Relaxed structures from a DFT study of Al(C2H5)3Br adsorbed on Al-terminated γ-TiAl(110)

They can include metastable forms and reference structures, such as a clean host or a free molecule. Learned potentials proposed many of the starting structures, and made any amorphous part.

A slab (Al49BrC6H15Ti36), relaxed in rev-vdW-DF2 with the first 48 atoms held:
107
Lattice="12.1905 0 0 -4.0635 11.2331 0 0 0 30" pbc="T T F"
Al 0 1.404 6
Al 4.064 1.404 6
Al 8.127 1.404 6
Al 0 4.212 6
Al 4.064 4.212 6
Al 8.127 4.212 6
Al 0 7.021 6
Al 4.064 7.021 6
Al 8.127 7.021 6
Al 0 9.829 6
Al 4.064 9.829 6
Al 8.127 9.829 6
Ti 2.032 0 7.404
Ti 6.095 0 7.404
Ti 10.159 0 7.404
Ti 2.032 2.808 7.404
Ti 6.095 2.808 7.404
Ti 10.159 2.808 7.404
Ti -2.032 5.617 7.404
Ti 2.032 5.617 7.404
Ti 6.095 5.617 7.404
Ti -2.032 8.425 7.404
Ti 2.032 8.425 7.404
Ti 6.095 8.425 7.404
Al 0 1.404 8.808
Al 4.064 1.404 8.808
Al 8.127 1.404 8.808
Al 0 4.212 8.808
Al 4.064 4.212 8.808
Al 8.127 4.212 8.808
Al 0 7.021 8.808
Al 4.064 7.021 8.808
Al 8.127 7.021 8.808
Al 0 9.829 8.808
Al 4.064 9.829 8.808
Al 8.127 9.829 8.808
Ti 2.032 0 10.212
Ti 6.095 0 10.212
Ti 10.159 0 10.212
Ti 2.032 2.808 10.212
Ti 6.095 2.808 10.212
Ti 10.159 2.808 10.212
Ti -2.032 5.617 10.212
Ti 2.032 5.617 10.212
Ti 6.095 5.617 10.212
Ti -2.032 8.425 10.212
Ti 2.032 8.425 10.212
Ti 6.095 8.425 10.212
Al -0.008 1.408 11.648
Al 4.071 1.409 11.648
Al 8.126 1.402 11.626
Al -0.007 4.206 11.646
Al 4.069 4.206 11.648
Al 8.129 4.218 11.628
Al -0.002 7.017 11.638
Al 4.063 7.009 11.638
Al 8.131 7.032 11.626
Al 0.003 9.836 11.639
Al 4.06 9.815 11.619
Al 8.127 9.841 11.639
Ti 10.12 0 13.043
Ti 6.123 5.617 13.047
Ti 10.142 5.622 13.042
Ti -2.022 8.444 13.044
Ti 2.024 8.41 13.042
Ti 6.094 8.425 13.033
Ti 2.063 11.231 13.04
Ti 2.036 0.018 13.07
Ti 2.03 2.805 13.081
Ti 6.15 2.81 13.061
Ti 10.105 2.806 13.059
Ti 2.024 5.598 13.064
Al 8.132 7.054 14.348
Al 4.06 9.79 14.341
Al -0.049 1.407 14.387
Al 4.114 1.411 14.387
Al -0.04 4.204 14.383
Al 4.1 4.207 14.384
Al -0.014 7.015 14.373
Al 4.073 7.004 14.365
Al 0.018 9.839 14.372
Al 8.112 9.844 14.364
Al 8.122 1.387 14.544
Al 8.134 4.25 14.475
H 9.101 4.056 16.433
H 7.248 4.106 16.489
H 8.245 6.561 16.698
Br 8.045 0.889 17.021
C 8.199 4.355 17.01
H 11.045 2.021 17.532
C 8.254 5.791 17.506
H -1.006 3.775 17.747
H 5.202 2.36 17.789
H 5.282 4.112 18.047
H 9.173 5.977 18.084
H 7.394 6.023 18.153
C 11.156 2.814 18.293
Al 8.208 2.981 18.508
C 5.254 3.139 18.57
H -0.042 2.683 18.755
H 4.301 3.105 19.124
C 10.007 2.775 19.314
C 6.48 2.946 19.478
H 10.046 1.828 19.882
H 6.387 1.997 20.034
H 10.155 3.57 20.069
H 6.494 3.734 20.255

A slab (Al49BrC6H15Ti36), relaxed in rev-vdW-DF2 with the first 48 atoms held:
107
Lattice="12.1905 0 0 -4.0635 11.2331 0 0 0 30" pbc="T T F"
Al 0 1.404 6
Al 4.064 1.404 6
Al 8.127 1.404 6
Al 0 4.212 6
Al 4.064 4.212 6
Al 8.127 4.212 6
Al 0 7.021 6
Al 4.064 7.021 6
Al 8.127 7.021 6
Al 0 9.829 6
Al 4.064 9.829 6
Al 8.127 9.829 6
Ti 2.032 0 7.404
Ti 6.095 0 7.404
Ti 10.159 0 7.404
Ti 2.032 2.808 7.404
Ti 6.095 2.808 7.404
Ti 10.159 2.808 7.404
Ti -2.032 5.617 7.404
Ti 2.032 5.617 7.404
Ti 6.095 5.617 7.404
Ti -2.032 8.425 7.404
Ti 2.032 8.425 7.404
Ti 6.095 8.425 7.404
Al 0 1.404 8.808
Al 4.064 1.404 8.808
Al 8.127 1.404 8.808
Al 0 4.212 8.808
Al 4.064 4.212 8.808
Al 8.127 4.212 8.808
Al 0 7.021 8.808
Al 4.064 7.021 8.808
Al 8.127 7.021 8.808
Al 0 9.829 8.808
Al 4.064 9.829 8.808
Al 8.127 9.829 8.808
Ti 2.032 0 10.212
Ti 6.095 0 10.212
Ti 10.159 0 10.212
Ti 2.032 2.808 10.212
Ti 6.095 2.808 10.212
Ti 10.159 2.808 10.212
Ti -2.032 5.617 10.212
Ti 2.032 5.617 10.212
Ti 6.095 5.617 10.212
Ti -2.032 8.425 10.212
Ti 2.032 8.425 10.212
Ti 6.095 8.425 10.212
Al -0.007 1.409 11.647
Al 4.072 1.41 11.648
Al 8.126 1.403 11.626
Al -0.006 4.206 11.645
Al 4.07 4.207 11.648
Al 8.129 4.218 11.628
Al -0.002 7.017 11.638
Al 4.062 7.01 11.638
Al 8.131 7.032 11.626
Al 0.004 9.837 11.639
Al 4.06 9.815 11.62
Al 8.127 9.841 11.638
Ti 6.129 0 13.043
Ti 10.121 0.001 13.041
Ti 6.122 5.618 13.045
Ti 10.142 5.623 13.042
Ti -2.022 8.445 13.045
Ti 2.025 8.412 13.043
Ti 6.093 8.426 13.033
Ti 2.036 0.019 13.07
Ti 2.03 2.806 13.081
Ti 6.152 2.81 13.062
Ti 10.106 2.809 13.057
Ti 2.025 5.599 13.064
Al 8.132 7.056 14.346
Al 4.06 9.791 14.343
Al -0.05 1.409 14.385
Al 4.114 1.412 14.387
Al -0.04 4.205 14.383
Al 4.1 4.207 14.383
Al -0.013 7.016 14.373
Al 4.073 7.005 14.365
Al 0.019 9.84 14.372
Al 8.112 9.846 14.364
Al 8.128 1.389 14.546
Al 8.133 4.253 14.474
H 9.094 4.083 16.432
H 7.239 4.1 16.481
H 8.183 6.578 16.69
Br 8.128 0.901 17.026
C 8.183 4.37 17.003
C 8.212 5.807 17.497
H 11.089 2.141 17.559
H 5.264 2.292 17.715
H -1.025 3.899 17.773
H 5.261 4.043 17.991
H 7.349 6.022 18.147
H 9.129 6.011 18.072
C -1.025 2.939 18.319
Al 8.214 3.001 18.506
C 5.261 3.065 18.503
H -0.032 2.843 18.79
H 4.295 2.984 19.03
C 10.01 2.861 19.331
C 6.47 2.914 19.442
H 10.081 1.92 19.905
H 6.397 1.961 19.995
H 10.122 3.664 20.083
H 6.438 3.7 20.219

A slab (Al49BrC6H15Ti36), relaxed in rev-vdW-DF2 with the first 48 atoms held:
107
Lattice="12.1905 0 0 -4.0635 11.2331 0 0 0 30" pbc="T T F"
Al 0 1.404 6
Al 4.064 1.404 6
Al 8.127 1.404 6
Al 0 4.212 6
Al 4.064 4.212 6
Al 8.127 4.212 6
Al 0 7.021 6
Al 4.064 7.021 6
Al 8.127 7.021 6
Al 0 9.829 6
Al 4.064 9.829 6
Al 8.127 9.829 6
Ti 2.032 0 7.404
Ti 6.095 0 7.404
Ti 10.159 0 7.404
Ti 2.032 2.808 7.404
Ti 6.095 2.808 7.404
Ti 10.159 2.808 7.404
Ti -2.032 5.617 7.404
Ti 2.032 5.617 7.404
Ti 6.095 5.617 7.404
Ti -2.032 8.425 7.404
Ti 2.032 8.425 7.404
Ti 6.095 8.425 7.404
Al 0 1.404 8.808
Al 4.064 1.404 8.808
Al 8.127 1.404 8.808
Al 0 4.212 8.808
Al 4.064 4.212 8.808
Al 8.127 4.212 8.808
Al 0 7.021 8.808
Al 4.064 7.021 8.808
Al 8.127 7.021 8.808
Al 0 9.829 8.808
Al 4.064 9.829 8.808
Al 8.127 9.829 8.808
Ti 2.032 0 10.212
Ti 6.095 0 10.212
Ti 10.159 0 10.212
Ti 2.032 2.808 10.212
Ti 6.095 2.808 10.212
Ti 10.159 2.808 10.212
Ti -2.032 5.617 10.212
Ti 2.032 5.617 10.212
Ti 6.095 5.617 10.212
Ti -2.032 8.425 10.212
Ti 2.032 8.425 10.212
Ti 6.095 8.425 10.212
Al 0.001 1.407 11.629
Al 4.065 1.41 11.627
Al 8.126 1.387 11.646
Al 0 4.212 11.632
Al 4.069 4.22 11.633
Al 8.124 4.205 11.632
Al -0.001 7.015 11.625
Al 4.065 7.037 11.646
Al 8.126 7.019 11.627
Al -0.007 9.829 11.642
Al 8.132 9.83 11.633
Al 4.06 9.829 11.659
Ti 2.022 0.007 13.028
Ti 2.033 2.822 13.034
Ti 6.104 2.802 13.042
Ti 10.153 2.795 13.045
Ti 2.044 5.626 13.042
Ti 6.099 5.627 13.045
Ti 10.146 5.603 13.03
Ti -2.042 8.419 13.025
Ti 1.983 8.436 13.087
Ti 6.135 8.44 13.075
Ti 1.984 11.221 13.089
Ti 6.136 11.218 13.077
Al 4.056 1.436 14.336
Al -0.014 6.985 14.33
Al 0.02 1.417 14.36
Al 8.127 1.385 14.372
Al -0.004 4.211 14.355
Al 4.071 4.224 14.359
Al 8.127 4.204 14.365
Al 4.068 7.039 14.371
Al 8.146 7.011 14.357
Al 4.06 9.828 14.396
Al 8.215 9.829 14.526
Al -0.065 9.832 14.621
H -1.123 8.912 16.571
C -0.456 9.789 16.676
H -0.975 10.764 16.706
H 1.351 8.719 17.222
Br 8.092 9.814 17.179
H 9.699 6.779 17.378
H 1.483 10.48 17.351
C 0.808 9.628 17.524
H -0.73 6.831 17.562
C -1.678 6.764 18.123
Al -1.931 9.721 18.383
H 2.177 1.025 18.639
H -1.693 5.768 18.596
H 0.649 9.561 18.616
C -1.817 7.904 19.143
C 2.289 0.192 19.358
H -2.735 7.755 19.742
H 3.312 0.287 19.766
H -0.986 7.863 19.87
H 0.228 0.292 20.108
C 1.259 0.341 20.491
H 1.361 1.301 21.023
H -2.7 10.777 21.244

A slab (Al49BrC6H15Ti36), relaxed in rev-vdW-DF2 with the first 48 atoms held:
107
Lattice="12.1905 0 0 -4.0635 11.2331 0 0 0 30" pbc="T T F"
Al 0 1.404 6
Al 4.064 1.404 6
Al 8.127 1.404 6
Al 0 4.212 6
Al 4.064 4.212 6
Al 8.127 4.212 6
Al 0 7.021 6
Al 4.064 7.021 6
Al 8.127 7.021 6
Al 0 9.829 6
Al 4.064 9.829 6
Al 8.127 9.829 6
Ti 2.032 0 7.404
Ti 6.095 0 7.404
Ti 10.159 0 7.404
Ti 2.032 2.808 7.404
Ti 6.095 2.808 7.404
Ti 10.159 2.808 7.404
Ti -2.032 5.617 7.404
Ti 2.032 5.617 7.404
Ti 6.095 5.617 7.404
Ti -2.032 8.425 7.404
Ti 2.032 8.425 7.404
Ti 6.095 8.425 7.404
Al 0 1.404 8.808
Al 4.064 1.404 8.808
Al 8.127 1.404 8.808
Al 0 4.212 8.808
Al 4.064 4.212 8.808
Al 8.127 4.212 8.808
Al 0 7.021 8.808
Al 4.064 7.021 8.808
Al 8.127 7.021 8.808
Al 0 9.829 8.808
Al 4.064 9.829 8.808
Al 8.127 9.829 8.808
Ti 2.032 0 10.212
Ti 6.095 0 10.212
Ti 10.159 0 10.212
Ti 2.032 2.808 10.212
Ti 6.095 2.808 10.212
Ti 10.159 2.808 10.212
Ti -2.032 5.617 10.212
Ti 2.032 5.617 10.212
Ti 6.095 5.617 10.212
Ti -2.032 8.425 10.212
Ti 2.032 8.425 10.212
Ti 6.095 8.425 10.212
Al -0.003 1.398 11.639
Al 4.062 1.396 11.636
Al 8.131 1.415 11.628
Al 0.003 4.216 11.638
Al 4.061 4.2 11.621
Al 8.127 4.225 11.64
Al 0.007 7.023 11.643
Al 4.063 7.019 11.627
Al 8.119 7.026 11.65
Al 0.004 9.823 11.642
Al 4.066 9.835 11.628
Al 8.119 9.822 11.649
Ti 6.111 0.003 13.032
Ti 2.024 2.794 13.043
Ti 6.095 2.812 13.035
Ti 10.167 2.824 13.046
Ti 2.061 5.613 13.04
Ti 6.055 5.62 13.049
Ti 2.077 8.422 13.048
Ti 10.136 0.003 13.056
Ti -2.024 5.632 13.07
Ti -2.023 8.419 13.079
Ti 6.037 8.425 13.07
Ti -2.032 11.215 13.062
Al 4.057 4.177 14.346
Al -0.009 1.397 14.372
Al 4.075 1.389 14.366
Al 8.128 1.435 14.353
Al 0.018 4.219 14.371
Al 8.113 4.229 14.365
Al 0.05 7.023 14.385
Al 8.084 7.024 14.385
Al 0.038 9.822 14.381
Al 8.098 9.819 14.382
Al 4.073 9.865 14.459
Al 4.048 7.007 14.556
H 2.992 9.891 16.245
H 8.216 0.955 16.833
H 4.746 9.666 16.758
Br 4.085 6.592 17.04
H 0.806 8.807 17.028
C 3.74 10.018 17.066
H 0.945 6.274 17.29
C 7.82 0.22 17.572
H 6.81 0.565 17.843
H -0.62 6.89 17.877
C 1.043 8.344 18.01
C 0.471 6.92 18.05
Al 3.001 8.576 18.292
H 8.459 0.317 18.463
H 0.513 8.972 18.753
H 0.655 6.436 19.024
H 5.879 7.812 19.439
H 5.702 9.563 19.611
C 5.399 8.596 20.045
C 3.87 8.436 20.063
H 3.597 7.474 20.533
H 3.422 9.209 20.716
H 5.843 8.544 21.053

A slab (Al49BrC6H15Ti36), relaxed in rev-vdW-DF2 with the first 48 atoms held:
107
Lattice="12.1905 0 0 -4.0635 11.2331 0 0 0 30" pbc="T T F"
Al 0 1.404 6
Al 4.064 1.404 6
Al 8.127 1.404 6
Al 0 4.212 6
Al 4.064 4.212 6
Al 8.127 4.212 6
Al 0 7.021 6
Al 4.064 7.021 6
Al 8.127 7.021 6
Al 0 9.829 6
Al 4.064 9.829 6
Al 8.127 9.829 6
Ti 2.032 0 7.404
Ti 6.095 0 7.404
Ti 10.159 0 7.404
Ti 2.032 2.808 7.404
Ti 6.095 2.808 7.404
Ti 10.159 2.808 7.404
Ti -2.032 5.617 7.404
Ti 2.032 5.617 7.404
Ti 6.095 5.617 7.404
Ti -2.032 8.425 7.404
Ti 2.032 8.425 7.404
Ti 6.095 8.425 7.404
Al 0 1.404 8.808
Al 4.064 1.404 8.808
Al 8.127 1.404 8.808
Al 0 4.212 8.808
Al 4.064 4.212 8.808
Al 8.127 4.212 8.808
Al 0 7.021 8.808
Al 4.064 7.021 8.808
Al 8.127 7.021 8.808
Al 0 9.829 8.808
Al 4.064 9.829 8.808
Al 8.127 9.829 8.808
Ti 2.032 0 10.212
Ti 6.095 0 10.212
Ti 10.159 0 10.212
Ti 2.032 2.808 10.212
Ti 6.095 2.808 10.212
Ti 10.159 2.808 10.212
Ti -2.032 5.617 10.212
Ti 2.032 5.617 10.212
Ti 6.095 5.617 10.212
Ti -2.032 8.425 10.212
Ti 2.032 8.425 10.212
Ti 6.095 8.425 10.212
Al -0.001 1.405 11.63
Al 8.132 1.404 11.642
Al 0.001 4.222 11.629
Al 4.061 4.2 11.645
Al 8.128 4.21 11.634
Al 0.003 7.029 11.638
Al 4.06 7.016 11.634
Al 8.126 7.016 11.632
Al 0.002 9.84 11.647
Al 4.064 9.832 11.635
Al 8.127 9.824 11.623
Al 4.062 1.403 11.655
Ti 10.187 0.003 13.033
Ti 10.183 2.812 13.038
Ti -2.031 5.625 13.041
Ti 2.036 5.616 13.049
Ti 6.088 5.604 13.044
Ti -2.036 8.431 13.045
Ti 6.093 8.415 13.024
Ti 1.989 0.006 13.061
Ti 6.125 0.011 13.089
Ti 1.989 2.801 13.065
Ti 6.125 2.795 13.082
Ti 2.041 8.436 13.056
Al 4.035 1.403 14.39
Al -0.011 4.234 14.362
Al 4.056 4.197 14.374
Al 8.141 4.225 14.364
Al 0 7.033 14.367
Al 4.07 7.017 14.369
Al 8.118 7.019 14.36
Al -0.01 9.841 14.374
Al 4.095 9.827 14.367
Al 8.107 9.807 14.355
Al 8.163 1.41 14.458
Al -0.047 1.397 14.578
H 9.297 1.554 16.196
H 5.59 9.828 16.676
H 7.839 3.637 16.878
H 7.799 1.055 17.099
Br 0.078 1.467 17.082
C 8.741 1.63 17.166
H 8.078 9.492 17.21
H 7.134 8.006 17.464
C 8.523 3.084 17.561
H 9.474 3.64 17.587
C 5.974 9.871 17.717
C 7.263 9.047 17.812
Al 10.088 0.56 18.233
H 5.185 9.393 18.33
H 8.072 3.158 18.562
H 7.642 9.001 18.845
C 10.46 1.148 20.085
H 10.647 2.237 20.087
H 0.374 0.541 20.245
H 9.528 1.017 20.669
C 11.615 0.418 20.789
H 7.363 10.568 20.86
H 11.783 0.782 21.816
